Relaxed structures: P63/mmc Mg(0001) on Im-3m V(111)

7 cells of Mg(0001) on 4 of V(111), with [41-50] along [10-1]; the film is strained by +1.4% and +1.4% in the plane and −0.6% along its normal. The learned potential PET-MAD placed the film on the substrate, for up to three pairs of terminations. DFT then relaxed up to 6 Å on each side of the interface, with the rest of the substrate held and the rest of the film rigid, and the same atoms of each slab alone.

The interface (Mg35V56), relaxed in r2SCAN+rVV10:
91
Lattice="8.4256 0 0 -4.2128 7.2968 0 0 0 38.4" pbc="T T F"
V 0.008 2.427 7.635
V 4.221 2.427 7.635
V -2.098 6.075 7.635
V 2.114 6.075 7.635
V -2.098 3.641 8.421
V 2.115 3.641 8.421
V -4.204 7.29 8.421
V 0.008 7.29 8.421
V 2.112 1.209 9.001
V 6.325 1.209 9.001
V 0.006 4.857 9.001
V 4.219 4.857 9.001
V 0.004 2.43 9.938
V 4.217 2.43 9.938
V -2.102 6.078 9.938
V 2.111 6.078 9.938
V -2.103 3.646 10.816
V 2.109 3.646 10.816
V -4.21 7.295 10.816
V 0.003 7.295 10.816
V 2.107 1.215 11.686
V 6.32 1.215 11.686
V 0.001 4.863 11.686
V 4.214 4.863 11.686
V 0 2.432 12.528
V 4.213 2.432 12.528
V -2.106 6.081 12.528
V 2.106 6.081 12.528
V 4.184 0.013 13.332
V 8.412 0.003 13.336
V 2.091 3.657 13.303
V 6.302 3.665 13.331
V 6.274 1.241 14.192
V 2.053 1.251 14.189
V -0.049 4.896 14.189
V 4.159 4.891 14.188
V -0.048 2.455 15.032
V 4.168 2.47 15.04
V 2.049 6.108 15.034
V -2.167 6.117 15.11
V 4.148 0.038 15.892
V 8.369 0.015 15.893
V 2.052 3.681 15.894
V 6.282 3.683 15.886
V 6.274 1.243 16.815
V -0.082 4.915 16.84
V 2.034 1.24 16.851
V 4.165 4.908 16.851
V 0.025 2.485 17.613
V 4.097 2.533 17.606
V 2.014 6.029 17.617
V -2.163 6.118 17.649
V 8.16 0.095 18.226
V 4.361 0.198 18.223
V 6.315 3.42 18.219
V 2.037 3.691 18.243
Mg 2.014 0.795 19.789
Mg -0.405 5.148 19.779
Mg 4.595 5.075 19.796
Mg -0.624 2.143 20.443
Mg 4.731 2.126 20.444
Mg 2.077 6.754 20.443
Mg 2.063 3.673 20.953
Mg 3.3 0.208 22.715
Mg -1.598 4.326 22.691
Mg 4.414 6.493 22.698
Mg 6.252 1.244 23.071
Mg 0.85 2.223 23.162
Mg 3.902 3.372 23.164
Mg 1.363 5.427 23.153
Mg 1.453 0.562 25.572
Mg 4.462 1.604 25.572
Mg -0.955 2.647 25.572
Mg 2.054 3.689 25.572
Mg 5.064 4.732 25.572
Mg -0.353 5.774 25.572
Mg 2.656 6.816 25.572
Mg 3.26 0.213 28.153
Mg 6.269 1.256 28.153
Mg 0.853 2.298 28.153
Mg 3.862 3.341 28.153
Mg -1.555 4.383 28.153
Mg 1.455 5.425 28.153
Mg 4.464 6.468 28.153
Mg 1.453 0.562 30.752
Mg 4.463 1.604 30.752
Mg -0.954 2.646 30.752
Mg 2.055 3.689 30.752
Mg 5.064 4.731 30.752
Mg -0.352 5.774 30.752
Mg 2.657 6.816 30.752

The strained slab of P63/mmc Mg(0001) alone (Mg35), relaxed in r2SCAN+rVV10:
35
Lattice="8.4256 0 0 -4.2128 7.2968 0 0 0 24" pbc="T T F"
Mg 1.461 0.545 6.8
Mg 4.471 1.588 6.8
Mg -0.946 2.631 6.801
Mg 2.063 3.673 6.801
Mg 5.072 4.715 6.8
Mg -0.344 5.757 6.8
Mg 2.665 6.8 6.8
Mg 3.249 0.201 9.437
Mg 6.258 1.243 9.437
Mg 0.842 2.285 9.437
Mg 3.851 3.328 9.437
Mg -1.565 4.37 9.437
Mg 1.444 5.412 9.437
Mg 4.452 6.455 9.437
Mg 1.455 0.55 11.999
Mg 4.465 1.592 11.999
Mg -0.952 2.635 11.999
Mg 2.057 3.677 11.999
Mg 5.066 4.72 11.999
Mg -0.35 5.762 11.999
Mg 2.659 6.804 11.999
Mg 3.263 0.201 14.58
Mg 6.272 1.244 14.58
Mg 0.855 2.286 14.58
Mg 3.865 3.329 14.58
Mg -1.552 4.371 14.58
Mg 1.457 5.413 14.58
Mg 4.466 6.456 14.58
Mg 1.456 0.55 17.178
Mg 4.465 1.592 17.178
Mg -0.951 2.634 17.178
Mg 2.058 3.677 17.178
Mg 5.067 4.719 17.178
Mg -0.349 5.761 17.178
Mg 2.66 6.804 17.178
